Relaxed structures from a DFT study of an interstitial N2 molecule in amorphous In-Zn oxide (In:Zn = 1:2)

They can include metastable forms and reference structures, such as a clean host or a free molecule. Learned potentials proposed many of the starting structures, and made any amorphous part.

A periodic cell (In24N2O84Zn48), relaxed in r2SCAN:
158
Lattice="12.443 0 0 0 12.443 0 0 0 12.443" pbc="T T T"
O 11.526 11.477 0
O 8.821 6.018 0.086
O 1.516 6.53 0.133
O 8.928 9.585 0.214
O 3.732 10.806 0.301
Zn 7.842 1.786 0.582
In 3.738 6.14 0.568
In 11.038 9.495 0.594
In 4.369 0.4 0.672
O 4.043 8.232 1.045
O 2.12 0.299 1.077
Zn 0.704 1.654 1.222
O 8.48 0.05 1.339
O 11.095 1.966 1.277
O 4.735 2.271 1.448
O 0.72 9.624 1.371
O 11.248 7.55 1.472
Zn 6.018 7.909 1.482
O 6.505 10.377 1.457
O 5.73 5.886 1.625
O 0.711 3.77 1.701
Zn 3.147 3.231 1.815
In 7.843 5.22 1.911
In 0.991 7.587 1.861
In 10.51 12.428 1.878
O 7.63 3.01 2.151
Zn 11.279 3.603 2.347
In 8.33 9.646 2.297
In 4.011 10.028 2.323
O 7.805 7.637 2.381
O 3.245 5.141 2.464
O 10.354 10.288 2.557
O 9.804 4.88 2.743
Zn 6.701 11.908 2.69
O 0.016 0.058 2.834
O 4.547 12.071 2.783
Zn 5.822 2.527 2.971
Zn 10.623 6.616 3.023
Zn 2.508 0.173 3.072
Zn 0.525 10.617 3.068
Zn 1.452 4.801 3.181
O 2.362 2.081 3.273
O 0.086 6.186 3.3
O 2.356 7.724 3.488
In 5.011 5.478 3.59
Zn 8.37 1.844 3.659
O 5.132 8.921 3.68
O 2.404 10.774 3.802
O 6.602 0.97 3.891
O 9.895 0.639 3.982
O 7.154 5.385 4.038
O 7.754 10.71 4.033
O 11.407 3.189 4.287
Zn 7.956 7.143 4.308
O 0.003 9.278 4.396
Zn 10.554 9.443 4.383
O 4.975 3.54 4.488
In 11.951 1.134 4.556
Zn 9.561 4.13 4.558
O 9.925 7.55 4.561
Zn 4.934 0.315 4.738
In 0.756 7.383 4.858
In 3.687 8.263 5.027
Zn 6.301 9.768 5.026
In 2.864 2.781 5.146
O 1.813 4.749 5.103
Zn 8.924 11.814 5.141
O 8.251 2.935 5.284
O 4.633 6.378 5.485
Zn 6.629 4.015 5.64
Zn 1.377 10.312 5.609
O 7.291 8.223 5.734
O 0.155 11.854 5.75
O 0.835 2.136 5.924
O 5.566 11.354 5.919
O 3.619 0.992 6.045
In 12.331 4.191 5.968
O 9.968 10.337 5.997
O 10.234 4.856 6.212
Zn 10.483 6.779 6.307
O 1.905 8.491 6.277
Zn 3.258 5.406 6.456
O 12.431 6.37 6.512
O 4.684 8.932 6.713
Zn 6.201 7.007 6.772
Zn 8.615 9.154 6.805
O 8.56 0.11 6.981
Zn 8.069 1.966 6.964
O 3.146 3.617 7.107
Zn 11.196 11.32 7.103
In 1.323 0.523 7.224
O 7.243 5.303 7.173
Zn 6.77 11.949 7.319
O 6.256 2.714 7.362
In 4.231 10.834 7.495
O 2.149 11.04 7.583
Zn 9.095 4.482 7.728
O 9.607 7.724 7.701
Zn 1.27 7.323 7.759
In 4.349 1.992 7.901
O 7.547 10.25 8.042
O 12.231 3.705 8.064
O 3.019 6.495 8.078
O 11.824 0.389 8.164
O 9.161 2.646 8.434
Zn 4.203 7.991 8.397
O 5.24 0.075 8.487
Zn 11.098 2.153 8.467
Zn 1.722 3.427 8.492
Zn 6.284 4.218 8.641
O 2.332 1.595 8.739
O 6.118 7.54 8.756
Zn 8.939 11.354 8.764
Zn 8.172 6.695 8.858
O 10.775 10.48 8.996
O 0.072 7.305 9.258
O 3.946 9.68 9.349
O 9.812 5.41 9.369
O 4.499 3.751 9.45
In 11.881 5.25 9.494
In 10.57 8.428 9.463
Zn 2.073 10.379 9.486
Zn 6.888 9.236 9.563
Zn 3.332 5.395 9.703
O 1.491 4.731 9.961
O 7.188 5.261 9.993
O 8.557 8.22 10.102
Zn 8.95 1.666 10.192
O 10.96 1.631 10.357
In 11.419 12.056 10.364
Zn 5.423 12.369 10.42
O 1.12 11.813 10.481
O 8.856 12.178 10.478
Zn 1.893 1.177 10.636
Zn 5.953 6.58 10.597
O 6.101 10.531 10.794
Zn 8.796 4.707 10.993
O 4.052 6.697 10.953
O 3.835 1.006 11.097
Zn 4.043 2.909 11.14
Zn 0.868 7.748 11.095
O 1.991 9.282 11.126
O 11.337 8.136 11.402
In 4.38 9.166 11.495
O 11.501 4.77 11.603
O 8.864 2.883 11.704
O 0.833 2.3 11.763
Zn 10.989 2.724 11.924
N 5.902 3.411 11.912
O 6.281 7.982 11.909
Zn 8.239 7.851 11.99
O 6.375 0.585 12.105
In 1.127 4.367 12.101
In 7.62 11.258 12.129
N 6.585 4.17 12.306
O 3.21 4.13 12.369
Zn 10.763 6.402 12.425
In 1.544 11.002 12.426

A periodic cell (In24N2O84Zn48), relaxed in HSE06:
158
Lattice="12.443 0 0 0 12.443 0 0 0 12.443" pbc="T T T"
O 8.822 6.018 0.1
O 1.516 6.538 0.14
O 8.929 9.594 0.209
O 3.727 10.803 0.313
Zn 7.856 1.791 0.584
In 3.738 6.149 0.569
In 11.029 9.496 0.589
In 4.365 0.396 0.671
O 4.052 8.239 1.04
O 2.106 0.288 1.064
Zn 0.7 1.657 1.206
O 8.496 0.055 1.329
O 11.098 1.965 1.277
O 4.721 2.259 1.445
O 0.711 9.623 1.358
O 6.523 10.386 1.445
O 11.253 7.558 1.465
Zn 6.022 7.909 1.474
O 5.74 5.889 1.633
O 0.722 3.779 1.7
Zn 3.153 3.244 1.817
In 7.854 5.22 1.929
In 0.986 7.595 1.852
In 10.51 12.431 1.879
O 7.633 3.018 2.154
In 8.331 9.663 2.284
In 3.984 10.028 2.332
Zn 11.294 3.594 2.36
O 7.807 7.665 2.38
O 3.26 5.158 2.463
O 10.345 10.291 2.55
Zn 6.691 11.901 2.689
O 0 0.064 2.842
O 9.811 4.881 2.752
O 4.542 12.062 2.776
Zn 2.508 0.184 3.05
Zn 5.822 2.522 2.958
Zn 10.633 6.617 3.016
Zn 0.515 10.621 3.052
Zn 1.465 4.822 3.181
O 2.372 2.088 3.277
O 0.101 6.208 3.293
O 2.341 7.751 3.483
In 5.025 5.472 3.586
Zn 8.361 1.838 3.666
O 5.098 8.941 3.689
O 2.391 10.786 3.78
O 6.596 0.968 3.882
O 9.896 0.638 3.989
O 7.159 5.402 4.032
O 7.752 10.704 4.027
O 11.416 3.18 4.299
Zn 7.962 7.164 4.298
O 12.436 9.298 4.395
Zn 10.545 9.448 4.383
O 4.984 3.548 4.477
In 11.946 1.127 4.561
Zn 9.576 4.128 4.57
O 9.934 7.549 4.558
Zn 4.943 0.305 4.746
In 0.744 7.417 4.843
In 3.68 8.247 5.03
Zn 6.293 9.765 5.018
In 2.854 2.772 5.149
O 1.809 4.721 5.103
Zn 8.917 11.81 5.144
O 8.256 2.937 5.285
O 4.626 6.373 5.47
Zn 6.634 4.007 5.639
Zn 1.383 10.325 5.589
O 7.29 8.226 5.735
O 0.156 11.861 5.76
O 0.826 2.121 5.928
O 5.554 11.341 5.932
O 3.632 1.008 6.036
In 12.338 4.188 5.968
O 9.962 10.339 6.002
O 10.255 4.854 6.218
Zn 10.491 6.777 6.307
O 1.9 8.499 6.261
Zn 3.256 5.397 6.452
O 0 6.375 6.476
O 4.659 8.93 6.712
Zn 6.21 7 6.766
Zn 8.617 9.146 6.816
O 8.535 0.105 6.983
Zn 8.068 1.964 6.966
O 3.148 3.607 7.101
Zn 11.207 11.307 7.106
In 1.313 0.523 7.234
O 7.249 5.295 7.181
Zn 6.758 11.924 7.335
O 6.252 2.703 7.371
In 4.225 10.823 7.501
O 2.161 11.056 7.585
Zn 9.115 4.471 7.73
Zn 1.261 7.309 7.741
O 9.621 7.721 7.707
In 4.346 1.987 7.888
O 12.235 3.713 8.063
O 3.013 6.495 8.072
O 7.555 10.241 8.058
O 11.83 0.378 8.172
O 9.175 2.635 8.427
Zn 4.203 7.99 8.398
O 5.223 0.069 8.488
Zn 11.112 2.146 8.478
Zn 1.727 3.425 8.492
Zn 6.277 4.212 8.646
O 2.331 1.591 8.734
O 6.115 7.532 8.75
Zn 8.941 11.355 8.768
Zn 8.175 6.68 8.868
O 10.774 10.475 9.01
O 0.062 7.295 9.252
O 4.487 3.744 9.446
O 9.824 5.4 9.37
O 3.949 9.678 9.357
In 11.886 5.247 9.5
In 10.566 8.425 9.465
Zn 2.084 10.392 9.494
Zn 6.893 9.225 9.573
Zn 3.323 5.399 9.706
O 1.486 4.729 9.963
O 7.185 5.252 10.001
O 8.565 8.203 10.103
Zn 8.959 1.664 10.19
O 10.965 1.605 10.363
In 11.421 12.042 10.371
Zn 5.414 12.364 10.423
O 1.112 11.806 10.498
O 8.827 12.182 10.475
Zn 1.89 1.165 10.636
Zn 5.952 6.582 10.591
O 6.101 10.529 10.803
Zn 8.799 4.713 10.998
O 4.055 6.686 10.962
O 3.829 1.006 11.108
Zn 4.029 2.911 11.139
Zn 0.867 7.757 11.092
O 1.996 9.287 11.129
O 11.336 8.146 11.395
In 4.392 9.178 11.507
O 11.514 4.777 11.6
O 8.871 2.882 11.696
O 0.841 2.315 11.756
Zn 10.999 2.718 11.918
N 5.901 3.439 11.911
O 6.279 7.987 11.899
Zn 8.237 7.857 11.995
O 6.366 0.58 12.116
In 1.131 4.373 12.105
In 7.617 11.269 12.13
N 6.593 4.156 12.339
O 3.207 4.145 12.368
Zn 10.763 6.408 12.419
In 1.55 10.989 12.426
O 11.509 11.467 12.438
